Relaxed crystal structures

CoAuSb2 (P-3m1), relaxed in r2SCAN:
{"group": "P-3m1", "cell": {"a": 4.119, "c": 5.422}, "sites": [["Co", "1a", 0, 0, 0], ["Au", "1b", 0, 0, 0.5], ["Sb", "2d", "1/3", "2/3", 0.1986]]}

VMnSb2 (P-3m1), relaxed in r2SCAN:
{"group": "P-3m1", "cell": {"a": 4.182, "c": 5.607}, "sites": [["V", "1a", 0, 0, 0], ["Mn", "1b", 0, 0, 0.5], ["Sb", "2d", "1/3", "2/3", 0.2507]]}

MnCoSb2 (P-3m1), relaxed in PBE:
{"group": "P-3m1", "cell": {"a": 4.07, "c": 5.237}, "sites": [["Co", "1a", 0, 0, 0], ["Mn", "1b", 0, 0, 0.5], ["Sb", "2d", "1/3", "2/3", 0.2241]]}

VFeSb2 (P-3m1), relaxed in r2SCAN:
{"group": "P-3m1", "cell": {"a": 4.018, "c": 5.675}, "sites": [["V", "1a", 0, 0, 0], ["Fe", "1b", 0, 0, 0.5], ["Sb", "2d", "1/3", "2/3", 0.2663]]}
